Relaxed structures from a DFT study of CoZn13 (C2/m)

They can include metastable forms and reference structures, such as a clean host or a free molecule. Learned potentials proposed many of the starting structures, and made any amorphous part.

A crystal (CoZn13), relaxed in rev-vdW-DF2:
{"group": "C2/m", "cell": {"a": 10.736, "b": 7.533, "c": 5.035, "beta": 101.29}, "sites": [["Co", "2c", 0, 0, 0.5], ["Zn", "2a", 0, 0, 0], ["Zn", "4i", 0.1133, 0.5, 0.9313], ["Zn", "4i", 0.2224, 0, 0.3738], ["Zn", "8j", 0.0775, 0.2942, 0.3183], ["Zn", "8j", 0.1761, 0.1795, 0.8012]]}
